Relaxed surfaces of Er3Ru2GaGe2 (Cmcm)

Miller indices refer to the conventional cell with roughly a = 4.2 Å, b = 10.8 Å, c = 13.8 Å. A slab's termination, or an adsorbate's site, needn't be the most stable one. Unless it was free, the lattice is the bulk crystal's, which may come from another functional.

A (010) slab with H added as an adsorbate (24 Er, 8 Ga, 16 Ge, 1 H and 16 Ru atoms), relaxed in RPBE with the first 36 atoms held:
65
Lattice="8.639 0 0 0 14.1451 0 0 0 24.2903" pbc="T T F"
Er 0 1.449 6.641
Er 4.319 1.449 6.641
Er 0 5.623 6.641
Er 4.319 5.623 6.641
Ge 2.16 7.764 6.703
Ge 6.479 7.764 6.703
Ge 2.16 13.454 6.703
Ge 6.479 13.454 6.703
Er 2.16 10.609 7.059
Er 6.479 10.609 7.059
Ga 2.16 3.536 7.454
Ga 6.479 3.536 7.454
Ru 0 8.208 7.843
Ru 4.319 8.208 7.843
Ru 0 13.01 7.843
Ru 4.319 13.01 7.843
Ru 2.16 1.155 8.525
Ru 6.479 1.155 8.525
Ru 2.16 5.918 8.525
Ru 6.479 5.918 8.525
Ga 0 10.609 9.081
Ga 4.319 10.609 9.081
Er 0 3.536 9.476
Er 4.319 3.536 9.476
Ge 0 0.58 9.661
Ge 4.319 0.58 9.661
Ge 0 6.493 9.661
Ge 4.319 6.493 9.661
Er 2.16 8.645 9.997
Er 6.479 8.645 9.997
Er 2.16 12.573 9.997
Er 6.479 12.573 9.997
Er 2.16 1.572 11.793
Er 6.479 1.572 11.793
Er 2.16 5.5 11.793
Er 6.479 5.5 11.793
Ge 0 7.655 12.13
Ge 4.319 7.669 12.121
Ge 4.319 13.546 12.127
Ge 0 13.57 12.157
Er 0 10.6 12.329
Er 4.319 10.604 12.326
Ga 0 3.548 12.59
Ga 4.319 3.535 12.782
Ru 2.158 8.226 13.272
Ru 6.481 8.226 13.272
Ru 2.152 12.99 13.287
Ru 6.487 12.99 13.287
Ru 4.319 1.111 13.939
Ru 0 5.913 13.933
Ru 4.319 5.952 13.924
Ru 0 1.219 14.102
Ga 2.154 10.599 14.36
Ga 6.485 10.599 14.36
Er 2.038 3.484 14.725
Er 6.601 3.484 14.725
Ge 2.221 0.601 15.128
Ge 6.418 0.601 15.128
Ge 2.164 6.337 15.06
Ge 6.475 6.337 15.06
Er 0 8.51 15.152
Er 4.319 8.521 15.153
Er 4.319 12.631 15.183
Er 0 12.676 15.176
H 0 2.445 15.299

A (010) slab with H added as an adsorbate (24 Er, 8 Ga, 16 Ge, 1 H and 16 Ru atoms), relaxed in RPBE with the first 36 atoms held:
65
Lattice="8.639 0 0 0 14.1451 0 0 0 24.2903" pbc="T T F"
Er 0 1.449 6.641
Er 4.319 1.449 6.641
Er 0 5.623 6.641
Er 4.319 5.623 6.641
Ge 2.16 7.764 6.703
Ge 6.479 7.764 6.703
Ge 2.16 13.454 6.703
Ge 6.479 13.454 6.703
Er 2.16 10.609 7.059
Er 6.479 10.609 7.059
Ga 2.16 3.536 7.454
Ga 6.479 3.536 7.454
Ru 0 8.208 7.843
Ru 4.319 8.208 7.843
Ru 0 13.01 7.843
Ru 4.319 13.01 7.843
Ru 2.16 1.155 8.525
Ru 6.479 1.155 8.525
Ru 2.16 5.918 8.525
Ru 6.479 5.918 8.525
Ga 0 10.609 9.081
Ga 4.319 10.609 9.081
Er 0 3.536 9.476
Er 4.319 3.536 9.476
Ge 0 0.58 9.661
Ge 4.319 0.58 9.661
Ge 0 6.493 9.661
Ge 4.319 6.493 9.661
Er 2.16 8.645 9.997
Er 6.479 8.645 9.997
Er 2.16 12.573 9.997
Er 6.479 12.573 9.997
Er 2.16 1.572 11.793
Er 6.479 1.572 11.793
Er 2.16 5.5 11.793
Er 6.479 5.5 11.793
Ge 4.319 7.648 12.134
Ge 0 7.654 12.138
Ge 0 13.564 12.138
Ge 4.319 13.57 12.134
Er 0 10.609 12.239
Er 4.319 10.609 12.234
Ga 0 3.536 12.737
Ga 4.319 3.536 12.704
Ru 2.16 8.236 13.268
Ru 6.479 8.236 13.268
Ru 2.16 12.982 13.268
Ru 6.479 12.982 13.268
Ru 0 1.133 13.94
Ru 0 5.94 13.94
Ru 4.319 1.127 13.967
Ru 4.319 5.946 13.967
Ga 2.191 10.609 14.216
Ga 6.448 10.609 14.216
Er 2.182 3.536 14.744
Er 6.457 3.536 14.744
Ge 2.13 0.679 15.073
Ge 6.509 0.679 15.073
Ge 2.13 6.394 15.073
Ge 6.509 6.394 15.073
Er 4.319 8.524 15.123
Er 4.319 12.693 15.123
Er 0 8.707 15.244
Er 0 12.51 15.244
H 0 10.609 16.386

A (010) slab with H added as an adsorbate (24 Er, 8 Ga, 16 Ge, 1 H and 16 Ru atoms), relaxed in RPBE with the first 36 atoms held:
65
Lattice="8.639 0 0 0 14.1451 0 0 0 24.2903" pbc="T T F"
Er 0 1.449 6.641
Er 4.319 1.449 6.641
Er 0 5.623 6.641
Er 4.319 5.623 6.641
Ge 2.16 7.764 6.703
Ge 6.479 7.764 6.703
Ge 2.16 13.454 6.703
Ge 6.479 13.454 6.703
Er 2.16 10.609 7.059
Er 6.479 10.609 7.059
Ga 2.16 3.536 7.454
Ga 6.479 3.536 7.454
Ru 0 8.208 7.843
Ru 4.319 8.208 7.843
Ru 0 13.01 7.843
Ru 4.319 13.01 7.843
Ru 2.16 1.155 8.525
Ru 6.479 1.155 8.525
Ru 2.16 5.918 8.525
Ru 6.479 5.918 8.525
Ga 0 10.609 9.081
Ga 4.319 10.609 9.081
Er 0 3.536 9.476
Er 4.319 3.536 9.476
Ge 0 0.58 9.661
Ge 4.319 0.58 9.661
Ge 0 6.493 9.661
Ge 4.319 6.493 9.661
Er 2.16 8.645 9.997
Er 6.479 8.645 9.997
Er 2.16 12.573 9.997
Er 6.479 12.573 9.997
Er 2.16 1.572 11.793
Er 6.479 1.572 11.793
Er 2.16 5.5 11.793
Er 6.479 5.5 11.793
Ge 0.014 7.66 12.13
Ge 4.303 7.656 12.132
Ge 0.014 13.557 12.13
Ge 4.303 13.562 12.132
Er 4.299 10.609 12.331
Er 8.614 10.609 12.264
Ga 0.004 3.536 12.741
Ga 4.317 3.536 12.696
Ru 6.478 8.219 13.238
Ru 6.478 12.999 13.238
Ru 2.155 8.255 13.294
Ru 2.155 12.963 13.294
Ru 0.002 1.125 13.936
Ru 0.002 5.947 13.936
Ru 4.319 1.131 13.958
Ru 4.319 5.941 13.958
Ga 2.137 10.609 14.327
Ga 6.47 10.609 14.33
Er 2.194 3.536 14.743
Er 6.45 3.536 14.735
Ge 2.137 0.678 15.065
Ge 6.503 0.682 15.077
Ge 2.137 6.394 15.065
Ge 6.503 6.39 15.077
Er 4.36 8.508 15.147
Er 4.36 12.71 15.147
Er 8.614 8.646 15.202
Er 8.614 12.572 15.202
H 0.913 10.609 15.927

A (010) slab with H added as an adsorbate (24 Er, 8 Ga, 16 Ge, 1 H and 16 Ru atoms), relaxed in RPBE with the first 36 atoms held:
65
Lattice="8.639 0 0 0 14.1451 0 0 0 24.2903" pbc="T T F"
Er 0 1.449 6.641
Er 4.319 1.449 6.641
Er 0 5.623 6.641
Er 4.319 5.623 6.641
Ge 2.16 7.764 6.703
Ge 6.479 7.764 6.703
Ge 2.16 13.454 6.703
Ge 6.479 13.454 6.703
Er 2.16 10.609 7.059
Er 6.479 10.609 7.059
Ga 2.16 3.536 7.454
Ga 6.479 3.536 7.454
Ru 0 8.208 7.843
Ru 4.319 8.208 7.843
Ru 0 13.01 7.843
Ru 4.319 13.01 7.843
Ru 2.16 1.155 8.525
Ru 6.479 1.155 8.525
Ru 2.16 5.918 8.525
Ru 6.479 5.918 8.525
Ga 0 10.609 9.081
Ga 4.319 10.609 9.081
Er 0 3.536 9.476
Er 4.319 3.536 9.476
Ge 0 0.58 9.661
Ge 4.319 0.58 9.661
Ge 0 6.493 9.661
Ge 4.319 6.493 9.661
Er 2.16 8.645 9.997
Er 6.479 8.645 9.997
Er 2.16 12.573 9.997
Er 6.479 12.573 9.997
Er 2.16 1.572 11.793
Er 6.479 1.572 11.793
Er 2.16 5.5 11.793
Er 6.479 5.5 11.793
Ge 0.001 7.66 12.127
Ge 4.318 7.66 12.127
Ge 0.001 13.558 12.127
Ge 4.318 13.558 12.127
Er 0.03 10.609 12.351
Er 4.29 10.609 12.351
Ga 4.321 3.536 12.716
Ga 8.638 3.536 12.716
Ru 2.16 8.23 13.259
Ru 6.479 8.227 13.262
Ru 2.16 12.988 13.259
Ru 6.479 12.991 13.262
Ru -0.001 1.127 13.949
Ru 4.32 1.127 13.949
Ru -0.001 5.945 13.949
Ru 4.32 5.945 13.949
Ga 2.16 10.609 14.37
Ga 6.479 10.609 14.358
Er 2.16 3.536 14.738
Er 6.479 3.536 14.738
Ge 2.16 0.682 15.071
Ge 6.479 0.688 15.085
Ge 2.16 6.391 15.071
Ge 6.479 6.385 15.085
Er 0.002 8.532 15.168
Er 4.318 8.532 15.168
Er 0.002 12.686 15.168
Er 4.318 12.686 15.168
H 2.16 10.609 16.108

A (010) slab with NH2 added as an adsorbate (24 Er, 8 Ga, 16 Ge, 2 H, 1 N and 16 Ru atoms), relaxed in RPBE with the first 36 atoms held:
67
Lattice="8.639 0 0 0 14.1451 0 0 0 24.2903" pbc="T T F"
Er 0 1.449 6.641
Er 4.319 1.449 6.641
Er 0 5.623 6.641
Er 4.319 5.623 6.641
Ge 2.16 7.764 6.703
Ge 6.479 7.764 6.703
Ge 2.16 13.454 6.703
Ge 6.479 13.454 6.703
Er 2.16 10.609 7.059
Er 6.479 10.609 7.059
Ga 2.16 3.536 7.454
Ga 6.479 3.536 7.454
Ru 0 8.208 7.843
Ru 4.319 8.208 7.843
Ru 0 13.01 7.843
Ru 4.319 13.01 7.843
Ru 2.16 1.155 8.525
Ru 6.479 1.155 8.525
Ru 2.16 5.918 8.525
Ru 6.479 5.918 8.525
Ga 0 10.609 9.081
Ga 4.319 10.609 9.081
Er 0 3.536 9.476
Er 4.319 3.536 9.476
Ge 0 0.58 9.661
Ge 4.319 0.58 9.661
Ge 0 6.493 9.661
Ge 4.319 6.493 9.661
Er 2.16 8.645 9.997
Er 6.479 8.645 9.997
Er 2.16 12.573 9.997
Er 6.479 12.573 9.997
Er 2.16 1.572 11.793
Er 6.479 1.572 11.793
Er 2.16 5.5 11.793
Er 6.479 5.5 11.793
Ge 0 7.682 12.089
Ge 4.32 7.68 12.096
Ge 0 13.536 12.089
Ge 4.319 13.537 12.096
Er 0 10.609 12.309
Er 4.319 10.609 12.31
Ga 0 3.536 12.615
Ga 4.32 3.536 13.079
Ru 2.161 8.237 13.239
Ru 6.478 8.237 13.239
Ru 2.161 12.981 13.239
Ru 6.478 12.981 13.239
Ru 0 1.117 13.88
Ru 4.319 1.111 13.905
Ru 0 5.956 13.88
Ru 4.319 5.962 13.905
Ga 2.158 10.609 14.338
Ga 6.481 10.609 14.338
Ge 2.162 0.686 15.029
Ge 6.476 0.687 15.028
Er 1.746 3.535 15.02
Er 6.894 3.537 15.021
Ge 2.162 6.386 15.028
Ge 6.476 6.386 15.028
Er 0 8.536 15.129
Er 4.319 8.54 15.136
Er 0 12.682 15.129
Er 4.319 12.678 15.136
N 0 3.536 16.613
H 0.001 2.712 17.221
H 0.002 4.362 17.219

A (010) slab (24 Er, 8 Ga, 16 Ge and 16 Ru atoms), relaxed in RPBE with the first 36 atoms held:
64
Lattice="8.639 0 0 0 14.1451 0 0 0 24.2903" pbc="T T F"
Er 0 1.449 6.641
Er 4.319 1.449 6.641
Er 0 5.623 6.641
Er 4.319 5.623 6.641
Ge 2.16 7.764 6.703
Ge 6.479 7.764 6.703
Ge 2.16 13.454 6.703
Ge 6.479 13.454 6.703
Er 2.16 10.609 7.059
Er 6.479 10.609 7.059
Ga 2.16 3.536 7.454
Ga 6.479 3.536 7.454
Ru 0 8.208 7.843
Ru 4.319 8.208 7.843
Ru 0 13.01 7.843
Ru 4.319 13.01 7.843
Ru 2.16 1.155 8.525
Ru 6.479 1.155 8.525
Ru 2.16 5.918 8.525
Ru 6.479 5.918 8.525
Ga 0 10.609 9.081
Ga 4.319 10.609 9.081
Er 0 3.536 9.476
Er 4.319 3.536 9.476
Ge 0 0.58 9.661
Ge 4.319 0.58 9.661
Ge 0 6.493 9.661
Ge 4.319 6.493 9.661
Er 2.16 8.645 9.997
Er 6.479 8.645 9.997
Er 2.16 12.573 9.997
Er 6.479 12.573 9.997
Er 2.16 1.572 11.793
Er 6.479 1.572 11.793
Er 2.16 5.5 11.793
Er 6.479 5.5 11.793
Ge 0 7.659 12.128
Ge 4.319 7.659 12.128
Ge 0 13.559 12.128
Ge 4.319 13.559 12.128
Er 0 10.609 12.317
Er 4.319 10.609 12.317
Ga 0 3.536 12.708
Ga 4.319 3.536 12.711
Ru 2.16 8.234 13.27
Ru 6.479 8.234 13.27
Ru 2.16 12.984 13.27
Ru 6.479 12.984 13.27
Ru 0 1.131 13.946
Ru 4.319 1.13 13.946
Ru 0 5.942 13.946
Ru 4.319 5.942 13.945
Ga 2.16 10.609 14.341
Ga 6.479 10.609 14.34
Er 2.158 3.536 14.734
Er 6.481 3.536 14.734
Ge 2.16 0.699 15.076
Ge 6.479 0.699 15.076
Ge 2.16 6.374 15.076
Ge 6.479 6.374 15.076
Er 0 8.524 15.146
Er 4.319 8.524 15.146
Er 0 12.694 15.146
Er 4.319 12.693 15.146
